Relaxed structures from a DFT study of Hacac adsorbed on Al-terminated θ-CuAl2(001)

They can include metastable forms and reference structures, such as a clean host or a free molecule. Learned potentials proposed many of the starting structures, and made any amorphous part.

A slab (Al64C5Cu24H8O2), relaxed in rev-vdW-DF2 with the first 48 atoms held:
103
Lattice="12.0884 0 0 0 12.0884 0 0 0 25" pbc="T T F"
Al 3.979 0.957 6
Al 10.023 0.957 6
Al 0.957 2.065 6
Al 7.001 2.065 6
Al 5.088 3.979 6
Al 11.132 3.979 6
Al 2.065 5.088 6
Al 8.11 5.088 6
Al 3.979 7.001 6
Al 10.023 7.001 6
Al 0.957 8.11 6
Al 7.001 8.11 6
Al 5.088 10.023 6
Al 11.132 10.023 6
Al 2.065 11.132 6
Al 8.11 11.132 6
Cu 0 0 7.218
Cu 6.044 0 7.218
Cu 3.022 3.022 7.218
Cu 9.066 3.022 7.218
Cu 0 6.044 7.218
Cu 6.044 6.044 7.218
Cu 3.022 9.066 7.218
Cu 9.066 9.066 7.218
Al 2.065 0.957 8.435
Al 8.11 0.957 8.435
Al 5.088 2.065 8.435
Al 11.132 2.065 8.435
Al 0.957 3.979 8.435
Al 7.001 3.979 8.435
Al 3.979 5.088 8.435
Al 10.023 5.088 8.435
Al 2.065 7.001 8.435
Al 8.11 7.001 8.435
Al 5.088 8.11 8.435
Al 11.132 8.11 8.435
Al 0.957 10.023 8.435
Al 7.001 10.023 8.435
Al 3.979 11.132 8.435
Al 10.023 11.132 8.435
Cu 0 0 9.653
Cu 6.044 0 9.653
Cu 3.022 3.022 9.653
Cu 9.066 3.022 9.653
Cu 0 6.044 9.653
Cu 6.044 6.044 9.653
Cu 3.022 9.066 9.653
Cu 9.066 9.066 9.653
Al 9.987 0.947 10.79
Al 3.976 0.955 10.774
Al 0.937 2.07 10.792
Al 5.122 3.935 10.847
Al 11.154 3.955 10.784
Al 2.083 5.083 10.832
Al 8.109 5.092 10.779
Al 3.982 6.972 10.828
Al 10.007 7.004 10.806
Al 0.942 8.122 10.821
Al 6.991 8.119 10.809
Al 5.115 10.015 10.803
Al 2.067 11.138 10.802
Al 8.091 11.159 10.812
Al 6.999 2.083 10.914
Al 11.124 10.009 10.851
Cu 3.014 3.002 12.139
Cu 9.081 3.046 12.093
Cu 0.024 6.05 12.11
Cu 6.055 6 12.148
Cu 3.021 9.035 12.109
Cu 9.065 9.105 12.136
Cu 12.02 12.046 12.111
Cu 6.037 0.072 12.181
Al 10.052 5.171 13.029
Al 1.952 0.872 13.072
Al 11.111 2.033 13.119
Al 0.87 3.918 13.085
Al 3.959 5.09 13.118
Al 2.12 6.942 13.106
Al 8.146 7.037 13.096
Al 5.135 8.149 13.094
Al 11.158 8.13 13.118
Al 0.928 9.972 13.106
Al 6.978 10.033 13.121
Al 3.9 11.08 13.059
Al 9.806 11.32 13.062
Al 8.046 1.176 13.375
Al 4.535 1.603 13.42
Al 7.404 4.34 13.357
O 7.425 1.953 15.042
H 6.465 1.634 15.186
O 4.907 1.847 15.159
C 7.313 3.462 15.235
H 9.453 3.592 15.612
C 4.885 3.055 15.828
H 2.765 3.375 15.779
C 6.015 3.794 15.881
C 8.5 3.841 16.107
H 8.495 4.924 16.302
H 5.996 4.733 16.441
C 3.595 3.369 16.508
H 3.632 4.346 17.007
H 8.457 3.306 17.071
H 3.36 2.592 17.254

A slab (Al64C5Cu24H8O2), relaxed in rev-vdW-DF2 with the first 48 atoms held:
103
Lattice="12.0884 0 0 0 12.0884 0 0 0 25" pbc="T T F"
Al 3.979 0.957 6
Al 10.023 0.957 6
Al 0.957 2.065 6
Al 7.001 2.065 6
Al 5.088 3.979 6
Al 11.132 3.979 6
Al 2.065 5.088 6
Al 8.11 5.088 6
Al 3.979 7.001 6
Al 10.023 7.001 6
Al 0.957 8.11 6
Al 7.001 8.11 6
Al 5.088 10.023 6
Al 11.132 10.023 6
Al 2.065 11.132 6
Al 8.11 11.132 6
Cu 0 0 7.218
Cu 6.044 0 7.218
Cu 3.022 3.022 7.218
Cu 9.066 3.022 7.218
Cu 0 6.044 7.218
Cu 6.044 6.044 7.218
Cu 3.022 9.066 7.218
Cu 9.066 9.066 7.218
Al 2.065 0.957 8.435
Al 8.11 0.957 8.435
Al 5.088 2.065 8.435
Al 11.132 2.065 8.435
Al 0.957 3.979 8.435
Al 7.001 3.979 8.435
Al 3.979 5.088 8.435
Al 10.023 5.088 8.435
Al 2.065 7.001 8.435
Al 8.11 7.001 8.435
Al 5.088 8.11 8.435
Al 11.132 8.11 8.435
Al 0.957 10.023 8.435
Al 7.001 10.023 8.435
Al 3.979 11.132 8.435
Al 10.023 11.132 8.435
Cu 0 0 9.653
Cu 6.044 0 9.653
Cu 3.022 3.022 9.653
Cu 9.066 3.022 9.653
Cu 0 6.044 9.653
Cu 6.044 6.044 9.653
Cu 3.022 9.066 9.653
Cu 9.066 9.066 9.653
Al 3.939 0.931 10.758
Al 10.009 0.956 10.792
Al 6.976 2.081 10.804
Al 5.079 3.961 10.822
Al 11.154 3.959 10.816
Al 2.074 5.088 10.827
Al 8.1 5.09 10.832
Al 3.972 6.995 10.819
Al 9.983 6.963 10.756
Al 0.954 8.137 10.837
Al 6.989 8.128 10.809
Al 5.088 10.011 10.822
Al 11.162 10.016 10.831
Al 8.115 11.148 10.805
Al 0.953 2.04 10.854
Al 2.03 11.114 10.868
Cu 6.061 0.002 12.096
Cu 2.986 2.995 12.144
Cu 9.041 3.06 12.11
Cu 6.053 6.033 12.122
Cu 0.027 6.061 12.141
Cu 9.087 9.102 12.127
Cu 0.014 12.06 12.129
Cu 3.007 9.087 12.167
Al 11.159 8.138 12.97
Al 3.937 11.309 12.992
Al 9.921 11.287 13.03
Al 8.069 1.021 13.137
Al 5.039 2.018 13.126
Al 11.079 2.079 13.09
Al 0.885 3.92 13.099
Al 6.9 3.892 13.081
Al 4.001 5.054 13.137
Al 9.995 5.149 13.094
Al 2.186 6.921 13.073
Al 8.14 7.001 13.095
Al 5.131 8.123 13.107
Al 6.964 9.995 13.094
Al 2 1.019 13.326
Al 1.284 10.298 13.48
O 12.045 9.082 14.323
O 1.411 0.62 15.192
H 0.487 0.942 15.29
H 9.542 8.924 15.412
C 1.398 11.165 15.357
C 11.558 9.658 15.493
H 3.524 11.264 15.816
C 0.125 10.73 15.988
C 10.394 8.966 16.112
C 2.589 10.878 16.254
H 10.657 7.926 16.368
H 2.7 9.789 16.378
H 11.875 11.159 16.941
H 10.077 9.487 17.025
H 2.465 11.332 17.253

A slab (Al64C5Cu24H8O2), relaxed in rev-vdW-DF2 with the first 48 atoms held:
103
Lattice="12.0884 0 0 0 12.0884 0 0 0 25" pbc="T T F"
Al 3.979 0.957 6
Al 10.023 0.957 6
Al 0.957 2.065 6
Al 7.001 2.065 6
Al 5.088 3.979 6
Al 11.132 3.979 6
Al 2.065 5.088 6
Al 8.11 5.088 6
Al 3.979 7.001 6
Al 10.023 7.001 6
Al 0.957 8.11 6
Al 7.001 8.11 6
Al 5.088 10.023 6
Al 11.132 10.023 6
Al 2.065 11.132 6
Al 8.11 11.132 6
Cu 0 0 7.218
Cu 6.044 0 7.218
Cu 3.022 3.022 7.218
Cu 9.066 3.022 7.218
Cu 0 6.044 7.218
Cu 6.044 6.044 7.218
Cu 3.022 9.066 7.218
Cu 9.066 9.066 7.218
Al 2.065 0.957 8.435
Al 8.11 0.957 8.435
Al 5.088 2.065 8.435
Al 11.132 2.065 8.435
Al 0.957 3.979 8.435
Al 7.001 3.979 8.435
Al 3.979 5.088 8.435
Al 10.023 5.088 8.435
Al 2.065 7.001 8.435
Al 8.11 7.001 8.435
Al 5.088 8.11 8.435
Al 11.132 8.11 8.435
Al 0.957 10.023 8.435
Al 7.001 10.023 8.435
Al 3.979 11.132 8.435
Al 10.023 11.132 8.435
Cu 0 0 9.653
Cu 6.044 0 9.653
Cu 3.022 3.022 9.653
Cu 9.066 3.022 9.653
Cu 0 6.044 9.653
Cu 6.044 6.044 9.653
Cu 3.022 9.066 9.653
Cu 9.066 9.066 9.653
Al 4.013 0.947 10.849
Al 9.997 0.946 10.827
Al 0.97 2.064 10.84
Al 5.112 3.942 10.762
Al 11.136 3.97 10.818
Al 2.095 5.099 10.808
Al 9.984 6.981 10.814
Al 0.984 8.119 10.838
Al 6.997 8.118 10.797
Al 5.108 10.021 10.821
Al 11.174 9.995 10.757
Al 2.097 11.153 10.776
Al 7.022 2.023 10.864
Al 8.084 5.062 10.875
Al 4.001 7.016 10.865
Al 8.116 11.134 10.86
Cu 6.078 12.065 12.032
Cu 12.076 0.033 12.137
Cu 0 6.064 12.118
Cu 9.052 9.087 12.123
Cu 3.072 2.959 12.152
Cu 9.033 3.005 12.178
Cu 6.032 6.031 12.15
Cu 3.07 9.086 12.167
Al 2.195 0.772 13.041
Al 10.071 11.097 13.045
Al 11.213 2.195 13.076
Al 6.699 3.8 13.057
Al 1.006 4.007 13.125
Al 3.945 5.07 13.107
Al 9.972 5.162 13.093
Al 2.113 6.953 13.102
Al 8.104 7.014 13.137
Al 5.289 8.249 13.07
Al 11.188 8.185 13.072
Al 0.974 10.047 13.118
Al 4.151 11.045 13.304
Al 7.11 10.163 13.354
Al 7.893 1.232 13.49
Al 4.963 1.733 13.481
O 9.02 11.971 14.241
C 7.75 11.356 14.935
O 4.779 11.354 15.12
C 6.954 0.559 15.194
C 5.428 0.655 15.23
H 5.347 10.678 15.553
H 8.95 9.828 15.936
H 7.368 1.057 16.094
C 8.271 10.663 16.18
H 3.8 1.312 16.508
C 4.899 1.255 16.517
H 5.292 2.278 16.63
H 7.426 10.243 16.754
H 8.804 11.373 16.838
H 5.217 0.675 17.403

A slab (Al64C5Cu24H8O2), relaxed in rev-vdW-DF2 with the first 48 atoms held:
103
Lattice="12.0884 0 0 0 12.0884 0 0 0 25" pbc="T T F"
Al 3.979 0.957 6
Al 10.023 0.957 6
Al 0.957 2.065 6
Al 7.001 2.065 6
Al 5.088 3.979 6
Al 11.132 3.979 6
Al 2.065 5.088 6
Al 8.11 5.088 6
Al 3.979 7.001 6
Al 10.023 7.001 6
Al 0.957 8.11 6
Al 7.001 8.11 6
Al 5.088 10.023 6
Al 11.132 10.023 6
Al 2.065 11.132 6
Al 8.11 11.132 6
Cu 0 0 7.218
Cu 6.044 0 7.218
Cu 3.022 3.022 7.218
Cu 9.066 3.022 7.218
Cu 0 6.044 7.218
Cu 6.044 6.044 7.218
Cu 3.022 9.066 7.218
Cu 9.066 9.066 7.218
Al 2.065 0.957 8.435
Al 8.11 0.957 8.435
Al 5.088 2.065 8.435
Al 11.132 2.065 8.435
Al 0.957 3.979 8.435
Al 7.001 3.979 8.435
Al 3.979 5.088 8.435
Al 10.023 5.088 8.435
Al 2.065 7.001 8.435
Al 8.11 7.001 8.435
Al 5.088 8.11 8.435
Al 11.132 8.11 8.435
Al 0.957 10.023 8.435
Al 7.001 10.023 8.435
Al 3.979 11.132 8.435
Al 10.023 11.132 8.435
Cu 0 0 9.653
Cu 6.044 0 9.653
Cu 3.022 3.022 9.653
Cu 9.066 3.022 9.653
Cu 0 6.044 9.653
Cu 6.044 6.044 9.653
Cu 3.022 9.066 9.653
Cu 9.066 9.066 9.653
Al 3.978 0.938 10.78
Al 10.019 0.946 10.821
Al 6.974 2.074 10.813
Al 11.151 3.976 10.822
Al 2.065 5.097 10.775
Al 8.098 5.106 10.818
Al 3.958 6.991 10.817
Al 10.001 6.997 10.822
Al 0.97 8.106 10.833
Al 6.967 8.131 10.77
Al 11.168 10.019 10.784
Al 2.094 11.131 10.781
Al 8.112 11.138 10.82
Al 0.974 2.069 10.857
Al 5.071 3.98 10.853
Al 5.06 10.015 10.863
Cu 0.042 0.025 12.138
Cu 3.022 2.994 12.148
Cu 9.065 3.024 12.124
Cu 12.067 6.085 12.146
Cu 3.014 9.009 12.079
Cu 9.079 9.077 12.115
Cu 5.981 6.048 12.156
Cu 6.008 12.04 12.155
Al 2.32 0.737 13.034
Al 3.747 5.231 13.03
Al 11.23 8.284 13.007
Al 6.939 9.886 13.016
Al 8.131 0.916 13.092
Al 5.114 2.052 13.117
Al 11.203 2.153 13.087
Al 6.955 3.93 13.095
Al 0.967 4.031 13.137
Al 9.921 5.167 13.078
Al 8.05 7.034 13.123
Al 10.024 11.174 13.094
Al 1.075 10.106 13.18
Al 5.032 8.06 13.278
Al 1.877 7.132 13.423
Al 4.104 10.836 13.439
O 4.46 8.361 15.104
O 1.991 7.609 15.198
H 3.621 7.82 15.274
C 4.041 9.812 15.291
C 1.705 8.831 15.737
C 2.625 9.845 15.741
H 11.663 8.544 15.829
H 6.027 10.345 15.983
H 2.328 10.772 16.238
C 4.984 10.394 16.334
C 0.4 8.902 16.468
H 4.738 11.454 16.507
H 0.173 9.923 16.804
H 0.442 8.235 17.344
H 4.912 9.856 17.295

A slab (Al64C5Cu24H8O2), relaxed in rev-vdW-DF2 with the first 48 atoms held:
103
Lattice="12.0884 0 0 0 12.0884 0 0 0 25" pbc="T T F"
Al 3.979 0.957 6
Al 10.023 0.957 6
Al 0.957 2.065 6
Al 7.001 2.065 6
Al 5.088 3.979 6
Al 11.132 3.979 6
Al 2.065 5.088 6
Al 8.11 5.088 6
Al 3.979 7.001 6
Al 10.023 7.001 6
Al 0.957 8.11 6
Al 7.001 8.11 6
Al 5.088 10.023 6
Al 11.132 10.023 6
Al 2.065 11.132 6
Al 8.11 11.132 6
Cu 0 0 7.218
Cu 6.044 0 7.218
Cu 3.022 3.022 7.218
Cu 9.066 3.022 7.218
Cu 0 6.044 7.218
Cu 6.044 6.044 7.218
Cu 3.022 9.066 7.218
Cu 9.066 9.066 7.218
Al 2.065 0.957 8.435
Al 8.11 0.957 8.435
Al 5.088 2.065 8.435
Al 11.132 2.065 8.435
Al 0.957 3.979 8.435
Al 7.001 3.979 8.435
Al 3.979 5.088 8.435
Al 10.023 5.088 8.435
Al 2.065 7.001 8.435
Al 8.11 7.001 8.435
Al 5.088 8.11 8.435
Al 11.132 8.11 8.435
Al 0.957 10.023 8.435
Al 7.001 10.023 8.435
Al 3.979 11.132 8.435
Al 10.023 11.132 8.435
Cu 0 0 9.653
Cu 6.044 0 9.653
Cu 3.022 3.022 9.653
Cu 9.066 3.022 9.653
Cu 0 6.044 9.653
Cu 6.044 6.044 9.653
Cu 3.022 9.066 9.653
Cu 9.066 9.066 9.653
Al 2.08 5.132 10.74
Al 10.041 0.945 10.823
Al 0.969 2.067 10.812
Al 7.022 2.094 10.79
Al 5.12 4.008 10.822
Al 11.118 3.982 10.831
Al 8.106 5.086 10.821
Al 3.97 7.009 10.789
Al 6.981 8.119 10.782
Al 5.068 10.033 10.812
Al 11.14 9.984 10.8
Al 8.129 11.164 10.792
Al 3.974 0.941 10.855
Al 9.96 6.997 10.861
Al 0.933 8.058 10.851
Al 2.057 11.091 10.88
Cu 11.941 5.999 12.046
Cu 6.028 0.072 12.145
Cu 3.15 3.032 12.139
Cu 9.16 3.004 12.106
Cu 9.03 9.085 12.092
Cu 6.044 6.056 12.174
Cu 2.925 8.979 12.199
Cu 0.032 12.047 12.153
Al 1.078 3.955 13.038
Al 3.7 5.364 13.035
Al 2.149 0.932 13.12
Al 8.152 0.949 13.12
Al 11.267 2.079 13.102
Al 5.441 2.409 13.079
Al 5.07 8.197 13.081
Al 0.695 9.773 13.079
Al 6.959 10.111 13.1
Al 3.947 11.101 13.146
Al 10.013 11.143 13.124
Al 7.415 4.263 13.35
Al 7.725 7.456 13.391
Al 10.824 7.956 13.387
Al 1.537 6.95 13.506
Al 10.522 4.722 13.692
O 8.785 5.099 14.349
C 8.695 6.486 14.924
C 10.153 6.998 15.094
O 0.481 6.439 15.187
C 11.145 5.859 15.317
H 10.156 7.728 15.934
H 6.87 6.03 16.015
H 0.639 6.993 15.98
C 7.887 6.411 16.209
H 7.786 7.418 16.643
H 11.95 4.439 16.749
C 11.143 5.185 16.674
H 10.189 4.662 16.831
H 8.357 5.758 16.964
H 11.256 5.914 17.504
